Relaxed point defects in Sc3Cu3Sb4 (I-43d)

Each is one defect in a periodic cell, named by the atoms that it adds and removes. Nearby atoms may have rearranged, and its site needn't be the most stable one. Unless it was free, the lattice is the bulk crystal's, which may come from another functional.

One interstitial Sc atom (Cu24Sb32Sc25, charge +1), loosely relaxed in r2SCAN:
81
Lattice="-9.2829 -9.2829 0 -9.2829 0 -9.2829 0 -9.2829 -9.2829" pbc="T T T"
Sc -17.258 -17.178 -17.124
Sb -12.346 -10.877 -16.924
Cu -10.456 -9.176 -16.287
Sc -12.738 -13.93 -16.227
Sb -15.495 -15.483 -15.487
Cu -13.915 -11.634 -15.06
Sb -8.56 -9.94 -14.737
Sc -9.471 -6.931 -14.694
Sb -10.029 -13.234 -14.572
Cu -6.95 -8.121 -14.009
Cu -11.644 -15.097 -13.9
Sc -16.253 -12.72 -13.919
Sc -11.609 -10.398 -13.912
Sb -13.205 -13.203 -13.172
Sb -14.607 -10.008 -13.205
Sb -5.391 -9.996 -13.189
Cu -9.299 -11.559 -12.78
Sc -13.937 -16.249 -12.697
Sb -10.878 -16.962 -12.321
Sb -7.687 -6.265 -12.298
Sb -10.942 -7.735 -12.246
Sc -10.428 -13.968 -11.581
Cu -15.111 -13.917 -11.628
Sc -8.097 -9.289 -11.62
Cu -3.517 -9.262 -11.586
Sc -10.262 -4.734 -11.6
Cu -12.82 -9.313 -11.534
Sb -16.954 -12.327 -10.86
Sb -7.709 -12.278 -10.895
Sb -10.877 -10.864 -10.849
Cu -9.163 -16.353 -10.415
Sc -13.949 -11.603 -10.387
Cu -9.284 -7.009 -10.411
Sc -4.734 -11.607 -10.206
Sb -13.246 -14.596 -9.992
Sb -5.398 -8.537 -9.998
Sb -13.177 -5.389 -9.992
Sb -14.792 -8.557 -9.908
Sc -6.886 -14.738 -9.405
Cu -11.524 -12.82 -9.302
Cu -7 -10.421 -9.259
Sc -2.518 -7.773 -9.261
Sc -6.987 -5.753 -9.254
Cu -16.347 -10.436 -9.159
Sc -11.646 -8.144 -9.246
Cu -11.593 -3.501 -9.23
Sb -9.939 -14.795 -8.524
Sb -8.54 -8.539 -8.521
Sb -10.011 -5.395 -8.53
Sc -9.278 -11.648 -8.112
Cu -13.991 -6.944 -8.118
Cu -4.726 -6.91 -8.084
Sb -12.276 -10.932 -7.694
Sb -6.221 -3.073 -7.661
Sc -9.276 -2.498 -7.736
Sb -6.255 -12.317 -7.642
Cu -10.42 -9.275 -6.989
Cu -8.135 -13.999 -6.936
Sc -14.713 -9.425 -6.93
Sc -5.782 -9.28 -6.948
Cu -8.111 -4.73 -6.902
Sc -3.447 -4.652 -6.927
Sb -12.308 -7.669 -6.244
Sb -3.097 -7.675 -6.191
Sb -6.189 -6.188 -6.166
Sc -9.276 -6.977 -5.736
Cu -4.585 -2.388 -5.748
Sb -10.009 -13.185 -5.366
Sb -8.541 -10.007 -5.361
Sc -11.615 -10.269 -4.713
Cu -6.91 -8.096 -4.693
Cu -2.4 -5.764 -4.553
Sc -6.961 -3.497 -4.615
Sb -3.859 -3.843 -3.831
Cu -9.257 -11.593 -3.479
Sc -4.665 -6.922 -3.414
Sb -7.674 -6.192 -3.058
Sc -7.771 -9.255 -2.456
Cu -5.761 -4.552 -2.364
Sb -1.93 -1.927 -1.889
Sb -0.272 -0.225 -0.154

One interstitial Sc atom (Cu24Sb32Sc25, charge +4, atomic moments summing to 0.7 μB), loosely relaxed in r2SCAN:
81
Lattice="-9.2829 -9.2829 0 -9.2829 0 -9.2829 0 -9.2829 -9.2829" pbc="T T T"
Sc -17.154 -17.201 -17.098
Sb -12.353 -10.873 -16.932
Cu -10.451 -9.183 -16.31
Sc -12.714 -13.925 -16.224
Sb -15.482 -15.464 -15.448
Cu -13.924 -11.645 -15.074
Sb -8.57 -9.925 -14.739
Sb -10.023 -13.246 -14.569
Sc -9.431 -6.886 -14.624
Cu -6.945 -8.122 -13.995
Cu -11.652 -15.099 -13.903
Sc -16.268 -12.749 -13.903
Sc -11.639 -10.417 -13.925
Sb -13.201 -13.201 -13.176
Sb -14.608 -10.01 -13.229
Sb -5.384 -9.998 -13.181
Cu -9.309 -11.554 -12.792
Sc -13.938 -16.251 -12.698
Sb -10.89 -16.962 -12.329
Sb -7.682 -6.262 -12.281
Sb -10.954 -7.714 -12.241
Sc -10.419 -13.978 -11.598
Cu -15.096 -13.918 -11.625
Sc -8.105 -9.267 -11.593
Cu -3.521 -9.261 -11.585
Sc -10.288 -4.707 -11.576
Cu -12.837 -9.314 -11.54
Sb -16.954 -12.342 -10.876
Sb -7.715 -12.269 -10.922
Sb -10.882 -10.871 -10.847
Cu -9.188 -16.356 -10.419
Sc -13.956 -11.629 -10.368
Cu -9.287 -6.997 -10.404
Sc -4.729 -11.593 -10.241
Sb -13.234 -14.618 -9.991
Sb -5.422 -8.539 -9.999
Sb -13.179 -5.372 -9.99
Sb -14.784 -8.546 -9.908
Sc -6.878 -14.675 -9.387
Cu -11.53 -12.828 -9.301
Cu -7.011 -10.435 -9.267
Sc -2.529 -7.814 -9.29
Sc -6.984 -5.753 -9.253
Cu -16.342 -10.456 -9.191
Sc -11.64 -8.131 -9.247
Cu -11.59 -3.496 -9.231
Sb -9.932 -14.787 -8.537
Sb -8.549 -8.544 -8.523
Sb -10.014 -5.4 -8.527
Sc -9.273 -11.627 -8.075
Cu -14.018 -6.919 -8.113
Cu -4.72 -6.919 -8.085
Sb -12.27 -10.946 -7.693
Sb -6.243 -3.063 -7.653
Sc -9.315 -2.519 -7.729
Sb -6.275 -12.321 -7.642
Cu -10.436 -9.272 -6.994
Sc -5.808 -9.285 -6.966
Cu -8.147 -14.026 -6.915
Sc -14.697 -9.405 -6.904
Cu -8.114 -4.73 -6.902
Sc -3.466 -4.641 -6.921
Sb -12.314 -7.661 -6.254
Sb -3.07 -7.665 -6.222
Sb -6.197 -6.192 -6.175
Sc -9.285 -6.983 -5.741
Cu -4.586 -2.381 -5.749
Sb -10.022 -13.18 -5.356
Sb -8.552 -10.011 -5.38
Sc -11.607 -10.268 -4.7
Cu -6.911 -8.103 -4.713
Cu -2.395 -5.765 -4.572
Sc -6.937 -3.496 -4.619
Sb -3.866 -3.856 -3.836
Cu -9.265 -11.583 -3.477
Sc -4.66 -6.929 -3.441
Sb -7.668 -6.239 -3.035
Sc -7.747 -9.3 -2.49
Cu -5.767 -4.575 -2.363
Sb -1.905 -1.885 -1.855
Sb -0.191 -0.192 -0.15

One interstitial Sc atom (Cu24Sb32Sc25, charge +2, atomic moments summing to 2.1 μB), loosely relaxed in r2SCAN:
81
Lattice="-9.2829 -9.2829 0 -9.2829 0 -9.2829 0 -9.2829 -9.2829" pbc="T T T"
Sc -17.177 -17.146 -17.128
Sb -12.354 -10.885 -16.93
Cu -10.446 -9.201 -16.309
Sc -12.737 -13.936 -16.227
Sb -15.479 -15.463 -15.452
Cu -13.919 -11.644 -15.066
Sb -8.558 -9.951 -14.725
Sc -9.42 -6.932 -14.705
Sb -10.026 -13.246 -14.566
Cu -6.944 -8.125 -13.982
Cu -11.656 -15.101 -13.907
Sc -16.266 -12.742 -13.911
Sc -11.616 -10.391 -13.925
Sb -13.203 -13.204 -13.173
Sb -14.597 -10.006 -13.222
Sb -5.386 -10.003 -13.172
Cu -9.309 -11.557 -12.783
Sc -13.946 -16.253 -12.699
Sb -10.9 -16.965 -12.334
Sb -7.689 -6.259 -12.287
Sb -10.938 -7.716 -12.247
Sc -10.438 -13.961 -11.585
Cu -15.101 -13.922 -11.628
Sc -8.123 -9.278 -11.614
Cu -3.519 -9.266 -11.582
Sc -10.289 -4.717 -11.586
Cu -12.814 -9.318 -11.542
Sb -16.954 -12.342 -10.875
Sb -7.713 -12.268 -10.906
Sb -10.88 -10.873 -10.853
Cu -9.217 -16.332 -10.432
Sc -13.953 -11.611 -10.386
Cu -9.284 -6.998 -10.403
Sc -4.73 -11.601 -10.228
Sb -13.243 -14.61 -9.987
Sb -5.409 -8.536 -9.996
Sb -13.186 -5.378 -9.983
Sb -14.759 -8.563 -9.919
Sc -6.921 -14.73 -9.379
Cu -11.55 -12.808 -9.302
Cu -7.006 -10.425 -9.266
Sc -2.511 -7.8 -9.28
Sc -6.982 -5.753 -9.254
Cu -16.333 -10.455 -9.191
Sc -11.646 -8.145 -9.25
Cu -11.589 -3.504 -9.231
Sb -9.957 -14.753 -8.544
Sb -8.544 -8.541 -8.521
Sb -10.013 -5.401 -8.521
Sc -9.28 -11.637 -8.1
Cu -13.999 -6.938 -8.113
Cu -4.717 -6.918 -8.081
Sb -12.284 -10.929 -7.694
Sb -6.238 -3.066 -7.653
Sc -9.311 -2.514 -7.72
Sb -6.267 -12.317 -7.642
Cu -10.426 -9.277 -6.992
Sc -5.79 -9.284 -6.96
Cu -8.145 -14.002 -6.926
Sc -14.746 -9.396 -6.883
Cu -8.11 -4.732 -6.897
Sc -3.429 -4.651 -6.923
Sb -12.313 -7.672 -6.251
Sb -3.066 -7.67 -6.216
Sb -6.187 -6.186 -6.168
Cu -4.582 -2.384 -5.751
Sc -9.284 -6.986 -5.732
Sb -10.015 -13.185 -5.357
Sb -8.541 -10.008 -5.373
Sc -11.608 -10.273 -4.705
Cu -6.9 -8.097 -4.706
Cu -2.394 -5.772 -4.568
Sc -6.956 -3.464 -4.616
Sb -3.868 -3.861 -3.836
Cu -9.262 -11.585 -3.479
Sc -4.655 -6.932 -3.4
Sb -7.674 -6.23 -3.039
Sc -7.746 -9.276 -2.472
Cu -5.777 -4.564 -2.362
Sb -1.904 -1.894 -1.857
Sb -0.187 -0.205 -0.157

One interstitial Cu atom (Cu25Sb32Sc24, charge +1), loosely relaxed in r2SCAN:
81
Lattice="-9.2829 -9.2829 0 -9.2829 0 -9.2829 0 -9.2829 -9.2829" pbc="T T T"
Sb -18.009 -18.005 -17.979
Sb -12.371 -10.89 -16.978
Cu -16.604 -16.589 -16.592
Sc -12.631 -13.911 -16.249
Cu -10.489 -9.307 -16.234
Sb -15.226 -15.231 -15.203
Cu -13.93 -11.638 -15.08
Sc -9.43 -7 -14.899
Sb -8.553 -10.029 -14.671
Sb -10.032 -13.203 -14.648
Cu -6.944 -8.087 -14.045
Cu -11.641 -15.106 -13.918
Sc -16.28 -12.661 -13.887
Sc -11.633 -10.427 -13.901
Sb -14.675 -10.024 -13.185
Sb -5.398 -10.014 -13.207
Sb -13.175 -13.174 -13.145
Cu -9.319 -11.601 -12.766
Sc -13.923 -16.269 -12.607
Sb -10.893 -17.004 -12.346
Sb -10.916 -7.721 -12.305
Sb -7.727 -6.252 -12.331
Cu -15.11 -13.92 -11.619
Sc -10.479 -13.939 -11.599
Cu -12.797 -9.317 -11.58
Sc -8.095 -9.283 -11.622
Cu -3.503 -9.329 -11.608
Sc -10.472 -4.657 -11.603
Sb -17.007 -12.364 -10.866
Sb -7.714 -12.325 -10.897
Sb -10.878 -10.874 -10.847
Cu -9.319 -16.25 -10.461
Sc -13.936 -11.619 -10.389
Sc -4.659 -11.622 -10.403
Cu -9.308 -6.997 -10.435
Sb -13.208 -14.674 -10.001
Sb -14.707 -8.55 -10
Sb -5.404 -8.572 -10.01
Sb -13.227 -5.4 -9.993
Sc -6.994 -14.905 -9.401
Cu -11.587 -12.792 -9.288
Cu -16.263 -10.488 -9.299
Cu -6.999 -10.459 -9.297
Sc -11.653 -8.125 -9.257
Sc -2.388 -8.131 -9.282
Sc -6.993 -5.814 -9.285
Cu -11.609 -3.497 -9.315
Sb -10.035 -5.399 -8.557
Sb -10.017 -14.696 -8.524
Sb -8.571 -8.572 -8.548
Sc -9.29 -11.644 -8.064
Cu -4.678 -6.98 -8.113
Cu -14.06 -6.948 -8.067
Sc -9.321 -2.384 -8.064
Sb -6.261 -12.353 -7.698
Sb -12.345 -10.906 -7.694
Sb -6.239 -3.104 -7.703
Sc -14.979 -9.434 -6.951
Cu -10.463 -9.304 -6.986
Sc -5.851 -9.31 -6.963
Cu -8.142 -4.686 -6.969
Sc -3.454 -4.672 -6.951
Cu -8.093 -14.06 -6.925
Sb -12.351 -7.717 -6.24
Sb -3.098 -7.723 -6.221
Sb -6.245 -6.242 -6.22
Sc -9.311 -6.99 -5.768
Cu -4.637 -2.382 -5.789
Sb -10.022 -13.223 -5.373
Sb -8.578 -10.034 -5.375
Cu -6.97 -8.139 -4.668
Sc -11.628 -10.432 -4.634
Cu -2.386 -5.817 -4.625
Sc -6.989 -3.498 -4.647
Sb -3.912 -3.913 -3.891
Cu -9.327 -11.616 -3.473
Sc -4.675 -6.979 -3.426
Sb -7.73 -6.242 -3.073
Sc -8.089 -9.309 -2.355
Cu -5.814 -4.631 -2.372
Sb -1.609 -1.601 -1.584

Sb in place of one Cu atom (Cu23Sb33Sc24, charge +4), relaxed in r2SCAN:
80
Lattice="-9.2829 -9.2829 0 -9.2829 0 -9.2829 0 -9.2829 -9.2829" pbc="T T T"
Sb -17.851 -17.832 -17.845
Sb -12.325 -10.866 -16.989
Sc -12.725 -13.885 -16.267
Cu -10.438 -9.278 -16.262
Sb -15.541 -15.542 -15.494
Cu -13.897 -11.635 -15.084
Sc -9.297 -6.973 -15.068
Sb -10.053 -13.189 -14.655
Sb -8.568 -10.042 -14.656
Cu -11.633 -15.116 -13.939
Sc -16.223 -12.904 -13.937
Sc -11.591 -10.422 -13.931
Cu -6.988 -8.135 -13.913
Sb -13.177 -13.207 -13.196
Sb -14.635 -10.036 -13.206
Sb -5.417 -10.028 -13.171
Cu -9.323 -11.617 -12.747
Sc -13.961 -16.256 -12.623
Sb -10.872 -17.014 -12.362
Sb -10.828 -7.69 -12.355
Sb -7.709 -6.224 -12.341
Cu -15.086 -13.917 -11.636
Sc -10.527 -13.915 -11.607
Cu -12.754 -9.269 -11.618
Sc -8.122 -9.308 -11.637
Cu -3.478 -9.323 -11.624
Sc -10.4 -4.636 -11.598
Sb -16.991 -12.336 -10.896
Sb -7.69 -12.335 -10.887
Sb -10.869 -10.83 -10.834
Sc -13.961 -11.609 -10.554
Cu -9.317 -16.24 -10.459
Sc -4.603 -11.639 -10.435
Cu -9.247 -6.961 -10.428
Sb -13.181 -14.643 -10.028
Sb -14.701 -8.548 -10.047
Sb -5.352 -8.533 -10.013
Sb -13.207 -5.353 -10.01
Sc -11.717 -7.907 -9.444
Sc -7.01 -15.053 -9.309
Cu -11.614 -12.743 -9.301
Cu -16.27 -10.457 -9.319
Cu -6.869 -10.496 -9.323
Sc -2.304 -8.138 -9.275
Sc -6.915 -5.656 -9.288
Cu -11.566 -3.493 -9.301
Sb -8.206 -8.477 -8.671
Sb -10.051 -14.673 -8.565
Sb -10.011 -5.403 -8.526
Sc -9.176 -11.758 -8.28
Cu -14.031 -6.944 -8.174
Cu -4.605 -6.938 -8.13
Sc -9.302 -2.326 -8.102
Sb -6.177 -12.368 -7.712
Sb -12.665 -11 -7.746
Sb -6.251 -3.063 -7.708
Cu -8.124 -13.938 -7.005
Sc -15.263 -9.297 -6.962
Sb -10.448 -9.263 -7.018
Sc -5.647 -9.279 -6.958
Cu -8.137 -4.678 -6.948
Sc -3.458 -4.67 -6.925
Sb -3.033 -7.692 -6.22
Sb -12.647 -7.591 -6.182
Sb -6.181 -6.202 -6.232
Cu -4.747 -2.366 -5.743
Sc -9.169 -6.823 -5.53
Sb -10.014 -13.158 -5.412
Sb -8.254 -10.048 -5.258
Cu -2.286 -5.786 -4.652
Cu -6.836 -8.064 -4.623
Sc -7.019 -3.53 -4.608
Sc -11.711 -10.622 -4.51
Sb -3.91 -3.931 -3.898
Cu -9.267 -11.603 -3.513
Sc -4.586 -6.932 -3.436
Sb -7.674 -6.228 -3.02
Sc -8.113 -9.249 -2.286
Cu -5.799 -4.627 -2.33
Sb -1.556 -1.597 -1.584

Sb in place of one Cu atom (Cu23Sb33Sc24, charge +2), relaxed in r2SCAN:
80
Lattice="-9.2829 -9.2829 0 -9.2829 0 -9.2829 0 -9.2829 -9.2829" pbc="T T T"
Sb -17.849 -17.824 -17.841
Sb -12.322 -10.866 -16.993
Sc -12.729 -13.884 -16.273
Cu -10.442 -9.27 -16.268
Sb -15.547 -15.508 -15.506
Cu -13.88 -11.61 -15.083
Sc -9.301 -6.952 -15.073
Sb -10.049 -13.204 -14.666
Sb -8.566 -10.034 -14.669
Cu -11.622 -15.125 -13.941
Sc -16.221 -12.829 -13.942
Sc -11.582 -10.403 -13.917
Cu -6.983 -8.12 -13.939
Sb -13.179 -13.212 -13.203
Sb -14.581 -10.021 -13.18
Sb -5.414 -10.028 -13.193
Cu -9.308 -11.626 -12.771
Sc -13.966 -16.261 -12.624
Sb -10.874 -17.02 -12.368
Sb -10.823 -7.688 -12.339
Sb -7.724 -6.231 -12.348
Cu -15.103 -13.935 -11.658
Sc -10.531 -13.927 -11.62
Cu -12.726 -9.268 -11.586
Sc -8.093 -9.311 -11.634
Cu -3.485 -9.329 -11.622
Sc -10.393 -4.643 -11.602
Sb -16.996 -12.348 -10.893
Sb -7.682 -12.327 -10.897
Sb -10.86 -10.863 -10.858
Sc -13.985 -11.622 -10.575
Cu -9.315 -16.238 -10.467
Sc -4.606 -11.629 -10.414
Cu -9.252 -6.991 -10.416
Sb -13.201 -14.671 -10.052
Sb -14.695 -8.537 -10.039
Sb -5.367 -8.544 -10.007
Sb -13.191 -5.364 -10.013
Sc -7.002 -15.053 -9.311
Cu -11.632 -12.784 -9.33
Cu -16.28 -10.462 -9.309
Cu -6.88 -10.493 -9.323
Sc -2.302 -8.145 -9.297
Sc -11.688 -8.023 -9.349
Sc -6.924 -5.684 -9.289
Cu -11.556 -3.5 -9.3
Sb -10.05 -14.676 -8.565
Sb -8.304 -8.541 -8.633
Sb -10.021 -5.427 -8.526
Sc -9.266 -11.714 -8.347
Cu -14.016 -6.934 -8.161
Cu -4.607 -6.952 -8.132
Sc -9.292 -2.339 -8.087
Sb -12.734 -10.946 -7.943
Sb -6.199 -12.339 -7.694
Sb -6.271 -3.086 -7.713
Cu -8.138 -13.899 -7.011
Sc -15.257 -9.303 -6.974
Sc -3.497 -4.639 -6.964
Sc -5.711 -9.273 -6.932
Cu -8.149 -4.693 -6.947
Sb -10.491 -9.379 -6.829
Sb -3.031 -7.684 -6.224
Sb -12.653 -7.598 -6.156
Sb -6.168 -6.186 -6.229
Cu -4.716 -2.334 -5.81
Sc -9.127 -6.894 -5.562
Sb -10.019 -13.131 -5.416
Sb -8.211 -9.934 -5.175
Cu -2.287 -5.775 -4.66
Cu -6.748 -8.018 -4.554
Sc -7.007 -3.523 -4.64
Sc -11.717 -10.68 -4.501
Sb -3.922 -3.921 -3.923
Cu -9.246 -11.581 -3.505
Sc -4.55 -6.916 -3.39
Sb -7.666 -6.203 -3.012
Sc -8.042 -9.226 -2.266
Cu -5.786 -4.609 -2.324
Sb -1.551 -1.596 -1.578

Sb in place of one Cu atom (Cu23Sb33Sc24, charge +3, atomic moments summing to 0.6 μB), relaxed in r2SCAN:
80
Lattice="-9.2829 -9.2829 0 -9.2829 0 -9.2829 0 -9.2829 -9.2829" pbc="T T T"
Sb -17.851 -17.831 -17.845
Sb -12.321 -10.861 -16.989
Sc -12.726 -13.88 -16.273
Cu -10.437 -9.273 -16.259
Sb -15.545 -15.528 -15.494
Cu -13.884 -11.619 -15.082
Sc -9.298 -6.963 -15.069
Sb -10.048 -13.199 -14.659
Sb -8.568 -10.039 -14.654
Cu -11.625 -15.12 -13.943
Sc -16.218 -12.849 -13.935
Sc -11.587 -10.411 -13.912
Cu -6.989 -8.129 -13.915
Sb -13.173 -13.207 -13.2
Sb -14.605 -10.029 -13.187
Sb -5.411 -10.027 -13.182
Cu -9.316 -11.623 -12.751
Sc -13.964 -16.256 -12.625
Sb -10.872 -17.015 -12.368
Sb -10.818 -7.686 -12.348
Sb -7.715 -6.222 -12.344
Cu -15.091 -13.924 -11.646
Sc -10.528 -13.921 -11.612
Cu -12.726 -9.269 -11.596
Sc -8.107 -9.307 -11.627
Cu -3.478 -9.323 -11.628
Sc -10.396 -4.634 -11.604
Sb -16.993 -12.345 -10.893
Sb -7.683 -12.333 -10.886
Sb -10.85 -10.842 -10.828
Sc -13.965 -11.609 -10.577
Cu -9.315 -16.243 -10.466
Sc -4.604 -11.629 -10.435
Cu -9.245 -6.973 -10.423
Sb -13.188 -14.656 -10.036
Sb -14.698 -8.545 -10.044
Sb -5.358 -8.539 -10.01
Sb -13.208 -5.35 -10.01
Sc -11.71 -7.911 -9.416
Sc -7.01 -15.056 -9.313
Cu -11.622 -12.762 -9.312
Cu -16.275 -10.463 -9.311
Cu -6.874 -10.492 -9.318
Sc -2.302 -8.146 -9.285
Sc -6.916 -5.672 -9.29
Cu -11.565 -3.489 -9.304
Sb -10.048 -14.675 -8.564
Sb -8.254 -8.5 -8.64
Sb -10.014 -5.404 -8.533
Sc -9.193 -11.743 -8.285
Cu -14.036 -6.935 -8.171
Cu -4.604 -6.95 -8.128
Sc -9.3 -2.332 -8.093
Sb -12.742 -11.001 -7.832
Sb -6.178 -12.359 -7.703
Sb -6.27 -3.081 -7.704
Cu -8.125 -13.925 -7.007
Sc -15.275 -9.299 -6.963
Sb -10.53 -9.326 -7.013
Sc -5.685 -9.283 -6.939
Cu -8.144 -4.697 -6.944
Sc -3.478 -4.666 -6.934
Sb -3.032 -7.691 -6.217
Sb -12.657 -7.578 -6.18
Sb -6.173 -6.201 -6.225
Cu -4.744 -2.361 -5.761
Sc -9.15 -6.878 -5.547
Sb -10.013 -13.141 -5.416
Sb -8.25 -10.005 -5.236
Cu -2.284 -5.778 -4.656
Cu -6.793 -8.054 -4.59
Sc -7.015 -3.538 -4.612
Sc -11.686 -10.62 -4.533
Sb -3.908 -3.921 -3.903
Cu -9.256 -11.588 -3.508
Sc -4.563 -6.933 -3.414
Sb -7.67 -6.222 -3.021
Sc -8.066 -9.25 -2.286
Cu -5.792 -4.622 -2.332
Sb -1.555 -1.592 -1.586

Sb in place of one Cu atom (Cu23Sb33Sc24, charge +1, atomic moments summing to 0.6 μB), loosely relaxed in r2SCAN:
80
Lattice="-9.2829 -9.2829 0 -9.2829 0 -9.2829 0 -9.2829 -9.2829" pbc="T T T"
Sb -17.843 -17.827 -17.862
Sb -12.322 -10.853 -17.012
Sc -12.779 -13.849 -16.297
Cu -10.435 -9.273 -16.287
Sb -15.584 -15.494 -15.539
Cu -13.875 -11.592 -15.086
Sc -9.309 -6.951 -15.11
Sb -10.036 -13.188 -14.686
Sb -8.562 -10.027 -14.674
Cu -11.606 -15.103 -13.953
Sc -16.181 -12.885 -13.953
Cu -6.983 -8.115 -13.962
Sc -11.58 -10.37 -13.918
Sb -13.167 -13.201 -13.201
Sb -14.561 -10.009 -13.168
Sb -5.406 -10.014 -13.199
Cu -9.314 -11.603 -12.768
Sc -13.937 -16.272 -12.688
Sb -7.709 -6.234 -12.363
Sb -10.842 -7.703 -12.324
Cu -15.077 -13.953 -11.656
Sc -10.51 -13.928 -11.628
Cu -12.721 -9.263 -11.55
Sc -8.059 -9.283 -11.616
Cu -3.466 -9.321 -11.62
Sc -10.387 -4.661 -11.597
Sb -16.97 -12.375 -10.887
Sb -7.71 -12.305 -10.876
Sb -10.867 -10.863 -10.847
Cu -9.314 -16.237 -10.475
Sc -13.975 -11.634 -10.537
Sc -4.621 -11.608 -10.409
Cu -9.251 -6.987 -10.438
Sb -13.184 -14.681 -10.058
Sb -14.685 -8.552 -10.043
Sb -5.367 -8.541 -10.022
Sb -13.195 -5.345 -10.044
Sc -7.027 -15.008 -9.339
Cu -11.624 -12.778 -9.333
Cu -16.269 -10.458 -9.327
Cu -6.913 -10.444 -9.303
Sc -2.308 -8.128 -9.315
Sc -6.925 -5.737 -9.307
Cu -11.56 -3.502 -9.3
Sc -11.627 -8.134 -9.182
Sb -10.044 -14.652 -8.571
Sb -8.434 -8.522 -8.579
Sb -10.014 -5.425 -8.545
Sc -9.291 -11.586 -8.244
Cu -14.081 -6.877 -8.233
Cu -4.605 -6.952 -8.14
Sc -9.289 -2.332 -8.102
Sb -12.607 -10.942 -7.853
Sb -6.2 -12.328 -7.712
Sb -6.243 -3.071 -7.737
Cu -8.157 -13.873 -7.029
Sc -15.211 -9.277 -6.989
Sc -5.711 -9.263 -6.953
Cu -8.132 -4.663 -6.989
Sc -3.466 -4.64 -6.968
Sb -10.564 -9.343 -6.407
Sb -3.031 -7.696 -6.239
Sb -12.708 -7.463 -6.249
Sb -6.173 -6.187 -6.247
Cu -4.72 -2.342 -5.809
Sc -9.113 -6.881 -5.662
Sb -10.015 -13.17 -5.393
Sb -8.108 -10.112 -5.257
Cu -2.299 -5.81 -4.658
Cu -6.789 -8.052 -4.597
Sc -7.021 -3.496 -4.65
Sc -11.77 -10.864 -4.389
Sb -3.98 -3.995 -3.934
Cu -9.219 -11.62 -3.491
Sc -4.577 -6.948 -3.357
Sb -10.844 -7.746 -3.123
Sb -7.688 -6.207 -3.046
Sc -8.061 -9.244 -2.31
Cu -5.828 -4.602 -2.316
Sb -1.526 -1.603 -1.56

Sc in place of one Sb atom (Cu24Sb31Sc25, charge +2, atomic moments summing to 1.2 μB), relaxed in r2SCAN:
80
Lattice="-9.2829 -9.2829 0 -9.2829 0 -9.2829 0 -9.2829 -9.2829" pbc="T T T"
Sc -17.53 -17.478 -17.514
Sb -12.325 -10.852 -16.953
Sc -12.746 -13.913 -16.274
Cu -10.429 -9.193 -16.275
Sb -15.655 -15.638 -15.63
Cu -13.959 -11.621 -15.096
Sb -8.545 -9.983 -14.756
Sc -9.418 -6.953 -14.754
Sb -10.027 -13.209 -14.673
Cu -11.627 -15.096 -13.954
Sc -16.289 -12.796 -13.919
Sc -11.649 -10.479 -13.901
Cu -6.939 -8.168 -13.948
Sb -13.227 -13.229 -13.231
Sb -14.667 -10.008 -13.208
Sb -5.348 -10.036 -13.178
Cu -9.296 -11.589 -12.819
Sc -13.918 -16.286 -12.728
Sb -10.845 -16.969 -12.34
Sb -10.927 -7.7 -12.271
Sb -7.683 -6.256 -12.322
Cu -15.093 -13.941 -11.628
Sc -10.481 -13.921 -11.633
Cu -12.813 -9.304 -11.583
Sc -8.145 -9.283 -11.617
Cu -3.45 -9.296 -11.613
Sc -10.43 -4.614 -11.583
Sb -7.699 -12.274 -10.934
Sb -10.875 -10.875 -10.88
Sb -16.943 -12.312 -10.838
Cu -9.196 -16.281 -10.444
Sc -13.902 -11.643 -10.447
Sc -4.616 -11.571 -10.411
Cu -9.285 -6.96 -10.431
Sb -13.199 -14.673 -10.019
Sb -5.355 -8.561 -10.016
Sb -14.761 -8.547 -9.977
Sb -13.189 -5.339 -10.031
Sc -6.933 -14.733 -9.431
Cu -11.567 -12.803 -9.299
Cu -6.976 -10.435 -9.311
Sc -2.273 -8.152 -9.274
Sc -11.634 -8.104 -9.268
Sc -6.953 -5.817 -9.265
Cu -11.588 -3.45 -9.295
Cu -16.263 -10.43 -9.189
Sb -9.985 -14.75 -8.57
Sb -8.552 -8.551 -8.556
Sb -10.016 -5.351 -8.564
Cu -13.968 -6.938 -8.161
Sc -9.275 -11.602 -8.084
Cu -4.614 -6.991 -8.116
Sc -9.295 -2.288 -8.066
Sb -6.261 -12.331 -7.69
Sb -12.29 -10.909 -7.701
Sb -6.186 -3.079 -7.702
Cu -8.173 -13.967 -6.972
Cu -10.436 -9.266 -6.983
Sc -5.841 -9.287 -6.965
Sc -3.47 -4.677 -6.955
Cu -8.124 -4.644 -6.994
Sc -14.785 -9.412 -6.904
Sb -12.33 -7.674 -6.26
Sb -3.07 -7.712 -6.188
Sb -6.226 -6.222 -6.24
Sc -9.276 -6.958 -5.776
Cu -4.585 -2.37 -5.778
Sb -10.025 -13.191 -5.356
Sb -8.549 -10.007 -5.368
Cu -6.951 -8.108 -4.653
Sc -6.96 -3.504 -4.68
Sc -11.566 -10.409 -4.617
Cu -2.373 -5.793 -4.613
Sb -3.871 -3.889 -3.891
Cu -9.257 -11.603 -3.459
Sc -4.67 -6.949 -3.454
Sb -7.694 -6.193 -3.083
Cu -5.779 -4.577 -2.4
Sc -8.108 -9.275 -2.28
Sb -1.546 -1.557 -1.56
